Relaxed structures from a DFT study of Hf(OiPr)4 adsorbed on hydroxylated anatase TiO2(001), with 4.7 terminal OH per nm²

They can include metastable forms and reference structures, such as a clean host or a free molecule. Learned potentials proposed many of the starting structures, and made any amorphous part.

A slab (C12H52HfO160Ti72), relaxed in r2SCAN+rVV10 with the first 126 atoms held:
297
Lattice="16.0162 0 0 0 16.0162 0 0 0 36" pbc="T T F"
H 9.958 5.551 5
H 1.95 13.559 5
H 14.754 0.463 5.51
H 6.746 8.471 5.51
H 10.25 1.409 5.616
H 2.242 9.417 5.616
O 10.219 4.954 5.709
H 6.497 6.484 5.725
O 2.211 12.962 5.709
H 14.505 14.492 5.725
H 12.298 1.502 5.768
O 13.131 2.053 5.821
H 9.249 3.735 5.76
O 5.84 5.739 5.788
O 7.384 7.803 5.818
H 4.29 9.51 5.768
O 5.123 10.061 5.821
H 1.241 11.743 5.76
O 13.848 13.747 5.788
O 15.392 15.811 5.818
O 10.915 0.749 5.883
O 8.667 2.93 5.881
O 2.907 8.757 5.883
O 0.658 10.938 5.881
O 6.492 1.167 6.598
O 1.571 1.506 6.622
O 3.839 3.863 6.621
O 14.852 4.218 6.598
O 1.2 6.479 6.627
O 14.5 9.176 6.598
O 9.579 9.515 6.622
O 11.848 11.871 6.621
O 6.844 12.226 6.598
O 9.208 14.487 6.627
O 12.167 6.858 6.658
O 4.159 14.866 6.658
Ti 13.693 2.987 7.22
Ti 5.073 5.052 7.205
Ti 11.011 5.653 7.233
Ti 5.685 10.995 7.22
Ti 13.081 13.06 7.205
Ti 3.003 13.661 7.233
Ti 0.365 0.361 7.269
Ti 7.715 2.343 7.252
Ti 2.356 7.69 7.28
Ti 8.373 8.369 7.269
Ti 15.723 10.351 7.252
Ti 10.364 15.698 7.28
Ti 5.368 0.027 7.417
Ti 2.706 2.705 7.414
Ti 0.011 5.345 7.405
Ti 13.376 8.035 7.417
Ti 10.714 10.713 7.414
Ti 8.019 13.353 7.405
O 12.133 4.129 7.643
O 9.47 6.822 7.65
O 4.125 12.137 7.643
O 1.462 14.83 7.65
O 6.531 3.824 7.693
O 3.888 6.589 7.657
O 14.539 11.832 7.693
O 11.896 14.597 7.657
O 9.057 1.023 7.778
O 4.028 1.355 7.785
O 14.994 1.624 7.752
O 1.326 3.99 7.78
O 14.694 6.686 7.775
O 1.049 9.031 7.778
O 12.036 9.363 7.785
O 6.986 9.632 7.752
O 9.335 11.998 7.78
O 6.686 14.694 7.775
O 0.06 0.046 9.237
O 10.711 0.019 9.233
O 8.052 2.701 9.218
O 13.377 2.707 9.204
O 5.367 5.364 9.187
O 10.733 5.395 9.197
O 2.703 8.027 9.233
O 8.069 8.054 9.237
O 0.044 10.709 9.218
O 5.369 10.715 9.204
O 2.725 13.403 9.197
O 13.375 13.373 9.187
O 5.392 0.047 9.333
O 2.711 2.708 9.337
O 0.035 5.372 9.328
O 13.4 8.055 9.333
O 10.719 10.716 9.337
O 8.043 13.38 9.328
Ti 6.707 4.029 9.633
Ti 12.032 4.013 9.639
Ti 4.057 6.707 9.639
Ti 9.362 6.693 9.65
Ti 4.024 12.021 9.639
Ti 14.715 12.037 9.633
Ti 1.354 14.701 9.65
Ti 12.065 14.715 9.639
Ti 4.034 1.363 9.728
Ti 9.363 1.35 9.663
Ti 14.718 1.375 9.658
Ti 1.37 4.038 9.727
Ti 14.708 6.693 9.728
Ti 1.355 9.358 9.663
Ti 6.71 9.383 9.658
Ti 12.042 9.371 9.728
Ti 9.378 12.046 9.727
Ti 6.7 14.701 9.728
O 2.705 0.021 10.096
O 8.034 0.018 10.125
O 13.389 0.027 10.058
O 0.03 2.708 10.119
O 5.373 2.7 10.103
O 10.705 2.7 10.059
O 2.707 5.369 10.093
O 8.041 5.367 10.06
O 13.372 5.361 10.093
O 0.026 8.026 10.125
O 5.381 8.035 10.058
O 10.713 8.029 10.096
O 2.697 10.708 10.059
O 8.038 10.716 10.119
O 13.381 10.708 10.103
O 0.033 13.375 10.06
O 5.364 13.369 10.093
O 10.715 13.377 10.093
O 14.697 1.356 11.648
O 12.075 3.999 11.629
O 4.078 6.715 11.623
O 9.394 6.676 11.632
O 6.714 9.351 11.646
O 3.999 12.057 11.622
O 1.349 14.727 11.644
O 4.043 1.35 11.674
O 9.357 1.378 11.688
O 6.736 4.009 11.683
O 1.355 4.07 11.704
O 14.727 6.689 11.695
O 12.066 9.349 11.691
O 1.344 9.409 11.675
O 9.35 12.047 11.669
O 14.728 12.027 11.671
O 6.687 14.7 11.702
O 12.047 14.702 11.66
Ti 2.627 0.09 12.048
Ti 10.725 7.986 12.032
Ti 8.03 10.688 12.041
Ti 5.33 13.38 12.037
Ti 8.055 0.043 12.127
Ti 13.354 0.034 12.074
Ti 0.022 2.692 12.068
Ti 5.367 2.703 12.101
Ti 10.711 2.701 12.072
Ti 8.044 5.339 12.089
Ti 13.438 5.288 12.05
Ti 2.736 5.399 12.072
Ti 5.464 7.943 12.081
Ti 0.031 8.043 12.116
Ti 2.653 10.735 12.052
Ti 13.383 10.721 12.131
Ti 0.002 13.378 12.06
Ti 10.711 13.379 12.097
O 4.026 4.022 12.421
O 12.074 6.651 12.437
O 9.396 9.369 12.404
O 6.65 12.008 12.429
O 4.013 14.748 12.449
O 12.035 1.34 12.497
O 1.366 1.394 12.459
O 14.72 4.002 12.463
O 9.437 4.089 12.49
O 6.785 6.716 12.466
O 1.412 6.769 12.476
O 4.091 9.442 12.471
O 12.038 12.044 12.545
O 1.427 12.109 12.476
O 9.361 14.712 12.539
O 14.725 14.722 12.472
O 6.702 1.352 12.585
O 14.712 9.366 12.589
O 15.886 2.542 14.033
O 10.84 2.846 13.984
O 13.513 5.401 14.045
O 2.995 5.637 14
O 10.702 7.978 13.97
O 7.947 10.617 13.985
O 10.35 13.044 13.981
O 5.247 13.286 13.985
O 0.061 13.377 14.016
O 13.382 0.015 14.084
O 2.737 0.148 14.056
O 5.123 2.519 14.064
O 8.159 5.395 14.113
O 16.001 7.935 14.133
O 5.399 8.007 14.059
O 13.203 10.574 14.088
O 2.664 10.732 14.08
O 7.894 15.862 14.119
Ti 12.092 6.695 14.326
Ti 9.318 9.284 14.302
Ti 4.121 9.499 14.311
Ti 6.552 11.896 14.323
Ti 4.015 14.731 14.324
Ti 3.947 4.012 14.435
Ti 14.92 14.938 14.434
Ti 6.382 1.054 14.529
Ti 1.38 1.423 14.506
Ti 12.242 1.584 14.486
Ti 14.743 3.998 14.501
Ti 9.712 4.342 14.477
Ti 1.32 6.635 14.457
Ti 11.642 11.678 14.519
Ti 1.605 12.339 14.463
Ti 8.947 14.282 14.477
O 2.325 3.103 14.609
O 0.412 5.107 14.557
Ti 6.836 6.825 14.643
Ti 14.415 9.109 14.557
O 5.612 5.098 14.661
H 6.302 4.439 14.819
O 0.162 0.036 14.881
O 8.14 8.066 14.943
O 13.41 2.809 14.97
O 5.33 10.672 15.014
O 2.774 13.524 15.026
O 10.94 5.49 15.095
O 13.214 7.888 15.12
O 2.935 8.123 15.078
O 10.471 10.444 15.126
O 7.714 13.104 15.071
O 5.212 15.817 15.138
H 3.569 7.392 15.17
O 7.058 1.9 15.92
O 12.186 12.624 15.926
O 9.962 14.833 15.911
H 10.78 0.246 16.017
O 11.355 1.051 15.955
H 7.853 2.502 16.002
O 9.162 3.364 15.958
O 15.118 9.833 16.003
H 13.008 13.191 15.995
O 14.366 14.023 15.972
H 15.778 10.566 16.102
O 0.825 11.777 16.083
H 9.818 2.685 16.201
H 10.643 14.18 16.158
H 15.007 13.368 16.285
Hf 1.403 4.032 16.447
O 15.259 4.064 16.431
O 3.589 4.169 16.395
O 1.563 6.186 16.407
O 1.387 1.871 16.457
H 13.292 4.657 16.544
O 6.551 6.716 16.459
H 1.745 15.142 16.619
H 14.704 6.666 16.716
H 1.417 11.708 16.84
H 5.529 4.555 16.928
H 2.178 6.694 16.944
H 7.095 7.344 16.946
H 3.195 0.047 17.091
C 14.166 4.635 17.209
H 15.444 0.029 17.26
C 4.572 4.407 17.429
C 2.18 15.784 17.386
H 4.335 6.539 17.488
C 1.33 1 17.614
C 14.512 6.056 17.598
H 4.996 2.318 17.687
C 15.917 0.68 17.993
H 13.495 2.756 18.016
H 15.337 1.596 18.075
H 13.678 6.507 18.14
C 4.258 5.692 18.172
H 15.397 6.078 18.23
C 4.666 3.163 18.294
H 2.245 15.211 18.314
H 1.784 1.591 18.411
C 13.821 3.734 18.371
O 1.409 4.019 18.374
H 3.27 5.666 18.629
H 3.704 2.918 18.745
H 13.005 4.178 18.946
H 15.901 0.175 18.962
H 14.683 3.614 19.027
H 4.999 5.855 18.957
H 5.401 3.313 19.087
H 1.21 6.315 19.647
C 1.595 4.186 19.769
H 2.672 4.284 19.948
H 15.852 5.364 20.232
H 1.712 2.089 20.341
H 0.07 2.748 20.326
C 0.923 5.459 20.26
C 1.112 2.974 20.554
H 1.221 5.66 21.29
H 1.191 3.18 21.623

A slab (C12H52HfO160Ti72), relaxed in r2SCAN+rVV10 with the first 126 atoms held:
297
Lattice="16.0162 0 0 0 16.0162 0 0 0 36" pbc="T T F"
H 9.958 5.551 5
H 1.95 13.559 5
H 14.754 0.463 5.51
H 6.746 8.471 5.51
H 10.25 1.409 5.616
H 2.242 9.417 5.616
O 10.219 4.954 5.709
H 6.497 6.484 5.725
O 2.211 12.962 5.709
H 14.505 14.492 5.725
H 12.298 1.502 5.768
O 13.131 2.053 5.821
H 9.249 3.735 5.76
O 5.84 5.739 5.788
O 7.384 7.803 5.818
H 4.29 9.51 5.768
O 5.123 10.061 5.821
H 1.241 11.743 5.76
O 13.848 13.747 5.788
O 15.392 15.811 5.818
O 10.915 0.749 5.883
O 8.667 2.93 5.881
O 2.907 8.757 5.883
O 0.658 10.938 5.881
O 6.492 1.167 6.598
O 1.571 1.506 6.622
O 3.839 3.863 6.621
O 14.852 4.218 6.598
O 1.2 6.479 6.627
O 14.5 9.176 6.598
O 9.579 9.515 6.622
O 11.848 11.871 6.621
O 6.844 12.226 6.598
O 9.208 14.487 6.627
O 12.167 6.858 6.658
O 4.159 14.866 6.658
Ti 13.693 2.987 7.22
Ti 5.073 5.052 7.205
Ti 11.011 5.653 7.233
Ti 5.685 10.995 7.22
Ti 13.081 13.06 7.205
Ti 3.003 13.661 7.233
Ti 0.365 0.361 7.269
Ti 7.715 2.343 7.252
Ti 2.356 7.69 7.28
Ti 8.373 8.369 7.269
Ti 15.723 10.351 7.252
Ti 10.364 15.698 7.28
Ti 5.368 0.027 7.417
Ti 2.706 2.705 7.414
Ti 0.011 5.345 7.405
Ti 13.376 8.035 7.417
Ti 10.714 10.713 7.414
Ti 8.019 13.353 7.405
O 12.133 4.129 7.643
O 9.47 6.822 7.65
O 4.125 12.137 7.643
O 1.462 14.83 7.65
O 6.531 3.824 7.693
O 3.888 6.589 7.657
O 14.539 11.832 7.693
O 11.896 14.597 7.657
O 9.057 1.023 7.778
O 4.028 1.355 7.785
O 14.994 1.624 7.752
O 1.326 3.99 7.78
O 14.694 6.686 7.775
O 1.049 9.031 7.778
O 12.036 9.363 7.785
O 6.986 9.632 7.752
O 9.335 11.998 7.78
O 6.686 14.694 7.775
O 0.06 0.046 9.237
O 10.711 0.019 9.233
O 8.052 2.701 9.218
O 13.377 2.707 9.204
O 5.367 5.364 9.187
O 10.733 5.395 9.197
O 2.703 8.027 9.233
O 8.069 8.054 9.237
O 0.044 10.709 9.218
O 5.369 10.715 9.204
O 2.725 13.403 9.197
O 13.375 13.373 9.187
O 5.392 0.047 9.333
O 2.711 2.708 9.337
O 0.035 5.372 9.328
O 13.4 8.055 9.333
O 10.719 10.716 9.337
O 8.043 13.38 9.328
Ti 6.707 4.029 9.633
Ti 12.032 4.013 9.639
Ti 4.057 6.707 9.639
Ti 9.362 6.693 9.65
Ti 4.024 12.021 9.639
Ti 14.715 12.037 9.633
Ti 1.354 14.701 9.65
Ti 12.065 14.715 9.639
Ti 4.034 1.363 9.728
Ti 9.363 1.35 9.663
Ti 14.718 1.375 9.658
Ti 1.37 4.038 9.727
Ti 14.708 6.693 9.728
Ti 1.355 9.358 9.663
Ti 6.71 9.383 9.658
Ti 12.042 9.371 9.728
Ti 9.378 12.046 9.727
Ti 6.7 14.701 9.728
O 2.705 0.021 10.096
O 8.034 0.018 10.125
O 13.389 0.027 10.058
O 0.03 2.708 10.119
O 5.373 2.7 10.103
O 10.705 2.7 10.059
O 2.707 5.369 10.093
O 8.041 5.367 10.06
O 13.372 5.361 10.093
O 0.026 8.026 10.125
O 5.381 8.035 10.058
O 10.713 8.029 10.096
O 2.697 10.708 10.059
O 8.038 10.716 10.119
O 13.381 10.708 10.103
O 0.033 13.375 10.06
O 5.364 13.369 10.093
O 10.715 13.377 10.093
O 14.703 1.364 11.645
O 12.051 4.016 11.607
O 9.365 6.694 11.636
O 4.057 12.021 11.594
O 1.356 14.696 11.635
O 4.027 1.365 11.691
O 9.368 1.371 11.697
O 1.37 4.021 11.671
O 6.705 4.042 11.681
O 4.052 6.695 11.673
O 14.709 6.701 11.705
O 1.38 9.372 11.687
O 6.691 9.366 11.653
O 12.048 9.357 11.669
O 9.383 12.042 11.697
O 14.726 12.027 11.682
O 6.694 14.703 11.695
O 12.05 14.717 11.671
Ti 2.678 0.016 12.039
Ti 0.032 2.672 12.048
Ti 13.382 5.339 12.028
Ti 10.703 8.016 12.02
Ti 8.026 10.702 12.036
Ti 5.357 13.372 12.033
Ti 13.386 0.026 12.11
Ti 8.046 0.054 12.13
Ti 5.376 2.712 12.13
Ti 10.729 2.691 12.08
Ti 8.032 5.343 12.09
Ti 2.711 5.359 12.102
Ti 5.36 8.022 12.096
Ti 0.062 8.066 12.12
Ti 2.725 10.718 12.068
Ti 13.386 10.718 12.103
Ti 0.008 13.373 12.105
Ti 10.738 13.4 12.116
O 1.334 1.327 12.447
O 14.706 4.013 12.437
O 12.023 6.673 12.415
O 9.367 9.357 12.415
O 6.686 12.021 12.436
O 4.012 14.678 12.435
O 12.025 1.361 12.525
O 4.037 4.047 12.545
O 9.387 4.059 12.505
O 1.348 6.711 12.549
O 6.738 6.728 12.547
O 4.044 9.343 12.535
O 1.392 12.037 12.494
O 12.054 12.044 12.548
O 9.368 14.691 12.55
O 14.705 14.69 12.524
O 6.698 1.361 12.57
O 14.727 9.364 12.575
O 3.087 11.067 13.932
O 2.695 0.013 13.979
O 13.579 0.264 14.025
O 0.039 2.704 14.002
O 10.979 2.998 13.988
O 2.383 5.077 13.991
O 13.336 5.326 13.971
O 10.754 8.075 13.967
O 13.115 10.445 14.01
O 8.014 10.666 13.982
O 5.357 13.349 13.993
O 5.181 2.548 14.076
O 8.17 5.47 14.085
O 5.478 8.129 14.111
O 10.624 13.264 14.104
O 0.212 13.483 14.065
O 7.899 15.88 14.088
O 0.007 8.009 14.174
Ti 12.067 6.708 14.322
Ti 9.377 9.368 14.318
Ti 1.341 1.327 14.397
Ti 14.719 4.025 14.36
Ti 6.686 12.02 14.351
Ti 1.718 12.352 14.437
Ti 4.025 14.704 14.363
Ti 12.373 1.708 14.504
Ti 3.671 3.7 14.529
Ti 9.72 4.375 14.46
Ti 1.052 6.396 14.501
Ti 7.002 7.006 14.499
Ti 14.422 9.101 14.53
Ti 4.341 9.698 14.492
Ti 11.743 11.717 14.522
Ti 9.057 14.397 14.509
Ti 14.997 15.008 14.536
Ti 6.378 1.061 14.556
O 15.826 5.267 15.123
O 10.857 5.595 15.115
O 13.314 7.822 15.066
O 8.226 8.153 15.083
O 10.485 10.588 15.091
O 7.914 13.169 15.099
O 5.186 15.853 15.147
O 0.226 0.182 15.217
O 2.517 2.481 15.181
O 13.572 2.89 15.175
O 5.581 10.836 15.164
O 2.851 13.556 15.159
O 1.168 11.141 15.711
O 3.278 9.163 15.823
O 14.156 14.223 15.785
O 11.473 1.082 15.888
O 9.124 3.413 15.922
O 4.236 4.659 15.918
O 2.149 6.88 15.907
H 2.84 8.264 15.932
H 1.831 10.438 15.887
H 13.219 13.133 15.909
H 10.824 0.323 15.966
O 7.085 1.811 15.978
H 7.816 2.481 16.02
H 5.044 5.24 15.988
O 6.316 6.171 16.008
O 14.874 10.126 16.004
H 15.781 10.572 15.982
O 12.673 12.252 16.012
O 9.812 15.16 16.008
H 2.813 6.201 16.136
H 9.793 2.795 16.259
H 11.069 8.203 16.439
H 6.945 5.735 16.595
H 10.094 14.587 16.735
H 14.904 13.291 16.863
O 12.28 9.582 17.3
C 11.374 8.532 17.447
O 15.132 12.565 17.507
H 12.942 7.056 17.615
H 15.496 7.805 17.623
H 1.49 13.869 17.551
H 0.889 8.872 17.748
H 9.709 9.884 17.686
Hf 13.578 10.943 17.719
H 10.453 13.101 17.962
H 11.771 14.306 17.98
H 1.661 12.21 18.145
H 15.417 15.206 18.141
H 11.364 6.504 18.214
C 12.041 7.359 18.152
H 9.369 8.22 18.204
C 10.129 9.005 18.18
C 0.223 8.213 18.312
C 1.277 13.2 18.389
C 11.043 13.773 18.598
H 0.817 7.387 18.706
C 15.806 13.149 18.663
O 14.765 10.017 18.914
O 12.636 12.04 19
C 15.213 14.51 18.959
H 14.134 14.441 19.095
H 10.377 14.498 19.073
H 12.329 7.656 19.163
H 10.385 9.277 19.206
H 1.806 13.576 19.267
C 15.566 8.988 19.435
H 15.596 12.454 19.48
C 11.767 12.924 19.638
H 1.239 10.255 19.86
H 10.143 11.535 19.904
H 15.653 14.918 19.87
H 14.911 8.301 19.992
H 12.362 13.595 20.277
C 0.567 9.581 20.398
C 10.789 12.164 20.519
H 1.167 8.797 20.864
H 10.163 12.852 21.09
H 0.063 10.147 21.183
H 11.332 11.525 21.217

A slab (H24O156Ti72), relaxed in r2SCAN+rVV10 with the first 126 atoms held:
252
Lattice="16.0162 0 0 0 16.0162 0 0 0 29" pbc="T T F"
H 9.958 5.551 5
H 1.95 13.559 5
H 14.754 0.463 5.51
H 6.746 8.471 5.51
H 10.25 1.409 5.616
H 2.242 9.417 5.616
O 10.219 4.954 5.709
H 6.497 6.484 5.725
O 2.211 12.962 5.709
H 14.505 14.492 5.725
H 12.298 1.502 5.768
O 13.131 2.053 5.821
H 9.249 3.735 5.76
O 5.84 5.739 5.788
O 7.384 7.803 5.818
H 4.29 9.51 5.768
O 5.123 10.061 5.821
H 1.241 11.743 5.76
O 13.848 13.747 5.788
O 15.392 15.811 5.818
O 10.915 0.749 5.883
O 8.667 2.93 5.881
O 2.907 8.757 5.883
O 0.658 10.938 5.881
O 6.492 1.167 6.598
O 1.571 1.506 6.622
O 3.839 3.863 6.621
O 14.852 4.218 6.598
O 1.2 6.479 6.627
O 14.5 9.176 6.598
O 9.579 9.515 6.622
O 11.848 11.871 6.621
O 6.844 12.226 6.598
O 9.208 14.487 6.627
O 12.167 6.858 6.658
O 4.159 14.866 6.658
Ti 13.693 2.987 7.22
Ti 5.073 5.052 7.205
Ti 11.011 5.653 7.233
Ti 5.685 10.995 7.22
Ti 13.081 13.06 7.205
Ti 3.003 13.661 7.233
Ti 0.365 0.361 7.269
Ti 7.715 2.343 7.252
Ti 2.356 7.69 7.28
Ti 8.373 8.369 7.269
Ti 15.723 10.351 7.252
Ti 10.364 15.698 7.28
Ti 5.368 0.027 7.417
Ti 2.706 2.705 7.414
Ti 0.011 5.345 7.405
Ti 13.376 8.035 7.417
Ti 10.714 10.713 7.414
Ti 8.019 13.353 7.405
O 12.133 4.129 7.643
O 9.47 6.822 7.65
O 4.125 12.137 7.643
O 1.462 14.83 7.65
O 6.531 3.824 7.693
O 3.888 6.589 7.657
O 14.539 11.832 7.693
O 11.896 14.597 7.657
O 9.057 1.023 7.778
O 4.028 1.355 7.785
O 14.994 1.624 7.752
O 1.326 3.99 7.78
O 14.694 6.686 7.775
O 1.049 9.031 7.778
O 12.036 9.363 7.785
O 6.986 9.632 7.752
O 9.335 11.998 7.78
O 6.686 14.694 7.775
O 0.06 0.046 9.237
O 10.711 0.019 9.233
O 8.052 2.701 9.218
O 13.377 2.707 9.204
O 5.367 5.364 9.187
O 10.733 5.395 9.197
O 2.703 8.027 9.233
O 8.069 8.054 9.237
O 0.044 10.709 9.218
O 5.369 10.715 9.204
O 2.725 13.403 9.197
O 13.375 13.373 9.187
O 5.392 0.047 9.333
O 2.711 2.708 9.337
O 0.035 5.372 9.328
O 13.4 8.055 9.333
O 10.719 10.716 9.337
O 8.043 13.38 9.328
Ti 6.707 4.029 9.633
Ti 12.032 4.013 9.639
Ti 4.057 6.707 9.639
Ti 9.362 6.693 9.65
Ti 4.024 12.021 9.639
Ti 14.715 12.037 9.633
Ti 1.354 14.701 9.65
Ti 12.065 14.715 9.639
Ti 4.034 1.363 9.728
Ti 9.363 1.35 9.663
Ti 14.718 1.375 9.658
Ti 1.37 4.038 9.727
Ti 14.708 6.693 9.728
Ti 1.355 9.358 9.663
Ti 6.71 9.383 9.658
Ti 12.042 9.371 9.728
Ti 9.378 12.046 9.727
Ti 6.7 14.701 9.728
O 2.705 0.021 10.096
O 8.034 0.018 10.125
O 13.389 0.027 10.058
O 0.03 2.708 10.119
O 5.373 2.7 10.103
O 10.705 2.7 10.059
O 2.707 5.369 10.093
O 8.041 5.367 10.06
O 13.372 5.361 10.093
O 0.026 8.026 10.125
O 5.381 8.035 10.058
O 10.713 8.029 10.096
O 2.697 10.708 10.059
O 8.038 10.716 10.119
O 13.381 10.708 10.103
O 0.033 13.375 10.06
O 5.364 13.369 10.093
O 10.715 13.377 10.093
O 12.048 4.018 11.611
O 9.366 6.692 11.637
O 6.706 9.364 11.648
O 4.031 12.023 11.631
O 1.369 14.697 11.627
O 4.036 1.358 11.682
O 9.384 1.375 11.693
O 14.699 1.36 11.656
O 1.364 4.041 11.685
O 6.714 4.038 11.68
O 4.056 6.712 11.675
O 14.703 6.689 11.685
O 1.37 9.382 11.691
O 12.045 9.373 11.688
O 9.376 12.034 11.665
O 14.731 12.051 11.682
O 6.705 14.698 11.695
O 12.063 14.712 11.668
Ti 2.689 0.02 12.027
Ti 0.019 2.693 12.043
Ti 13.372 5.347 12.034
Ti 10.708 8.014 12.027
Ti 8.038 10.688 12.035
Ti 5.359 13.359 12.024
Ti 13.365 0.022 12.101
Ti 8.055 0.055 12.122
Ti 5.375 2.713 12.126
Ti 10.726 2.7 12.089
Ti 8.031 5.344 12.091
Ti 2.706 5.385 12.124
Ti 0.035 8.038 12.132
Ti 5.373 8.023 12.093
Ti 2.691 10.69 12.089
Ti 13.398 10.724 12.125
Ti 0.031 13.368 12.09
Ti 10.719 13.378 12.091
O 1.38 1.37 12.427
O 14.713 4.032 12.439
O 12.049 6.698 12.425
O 9.393 9.385 12.425
O 6.719 12.042 12.425
O 4.051 14.719 12.417
O 12.062 1.362 12.544
O 4.056 4.052 12.545
O 9.394 4.066 12.517
O 1.384 6.73 12.55
O 6.748 6.729 12.538
O 4.072 9.405 12.53
O 1.419 12.068 12.53
O 12.068 12.077 12.545
O 9.39 14.725 12.531
O 14.756 14.747 12.531
O 6.728 1.365 12.566
O 14.719 9.398 12.561
O 5.14 2.466 14.034
O 16.008 2.648 13.986
O 10.965 2.969 13.99
O 2.47 5.145 14.035
O 13.314 5.303 13.985
O 15.791 7.794 14.037
O 10.668 7.992 13.968
O 8.001 10.656 13.995
O 10.366 13.05 13.974
O 5.31 13.306 13.968
O 0.193 13.51 14.043
O 2.65 15.976 13.98
O 13.447 0.075 14.117
O 8.117 5.431 14.114
O 5.502 8.153 14.062
O 13.181 10.551 14.073
O 2.776 10.769 14.112
O 7.925 15.882 14.107
Ti 1.348 1.343 14.347
Ti 9.375 9.352 14.338
Ti 6.684 12.013 14.331
Ti 4.029 14.697 14.329
Ti 14.681 3.997 14.37
Ti 12.034 6.682 14.351
Ti 6.38 1.047 14.537
Ti 12.32 1.661 14.535
Ti 3.695 3.699 14.52
Ti 9.688 4.342 14.49
Ti 1.007 6.356 14.532
Ti 6.999 6.995 14.508
Ti 14.377 9.047 14.531
Ti 4.314 9.661 14.498
Ti 11.688 11.716 14.504
Ti 1.663 12.347 14.503
Ti 9.032 14.357 14.472
Ti 14.989 15.004 14.499
O 0.16 0.153 15.111
O 2.493 2.473 15.14
O 10.821 5.551 15.141
O 13.153 7.846 15.142
O 8.197 8.139 15.106
O 10.515 10.479 15.144
O 5.503 10.83 15.105
O 7.806 13.195 15.113
O 2.865 13.476 15.113
O 5.189 15.812 15.118
O 13.546 2.806 15.168
O 15.822 5.141 15.158
O 11.361 1.111 15.927
O 9.145 3.318 15.923
O 4.441 4.457 15.907
O 1.715 7.121 15.934
O 15.139 9.783 15.926
O 12.233 12.683 15.888
O 10.094 14.89 15.877
H 10.826 0.268 15.985
O 7.052 1.818 15.957
H 7.807 2.463 16.028
H 5.096 5.194 16.026
H 2.41 7.827 16.018
O 3.681 8.792 16.005
H 15.788 10.525 16.032
H 13.072 13.225 15.978
O 14.403 14.024 15.962
O 6.186 6.367 16.067
O 0.825 11.734 16.059
H 10.767 14.227 16.123
H 9.812 2.665 16.204
H 15.057 13.403 16.317
H 4.329 8.22 16.441
H 6.761 6.191 16.821
H 1.389 11.597 16.828

The free adsorbate (C12H28HfO4), relaxed in r2SCAN+rVV10:
45
C12H28HfO4
Hf 0.226 0.28 -0.207
C -1.302 2.066 3.109
C -0.022 1.275 2.89
C -0.085 -0.101 3.534
O 0.22 1.148 1.51
H -1.483 2.229 4.173
H -2.152 1.52 2.693
H -1.239 3.035 2.614
H 0.818 1.834 3.324
H -0.916 -0.672 3.112
H -0.231 -0.021 4.613
H 0.837 -0.653 3.348
C -3.64 0.294 -1.193
C -2.581 1.315 -1.578
C -2.825 2.666 -0.924
O -1.311 0.835 -1.218
H -3.427 -0.669 -1.659
H -4.633 0.622 -1.507
H -3.646 0.159 -0.108
H -2.591 1.442 -2.67
H -2.044 3.373 -1.209
H -2.813 2.558 0.163
H -3.791 3.076 -1.222
C -1.376 -3.308 -0.638
C -0.044 -3 0.025
C 1.126 -3.624 -0.717
O 0.134 -1.609 0.099
H -1.38 -2.922 -1.66
H -2.193 -2.836 -0.09
H -1.556 -4.385 -0.672
H -0.06 -3.387 1.054
H 1.154 -3.254 -1.745
H 2.067 -3.363 -0.232
H 1.036 -4.712 -0.742
C 3.806 -0.403 -1.89
C 3.09 0.93 -1.746
C 3.881 1.914 -0.898
O 1.824 0.727 -1.177
H 3.963 -0.849 -0.905
H 4.777 -0.275 -2.372
H 3.209 -1.093 -2.488
H 2.943 1.363 -2.746
H 3.337 2.855 -0.801
H 4.855 2.12 -1.347
H 4.038 1.502 0.101
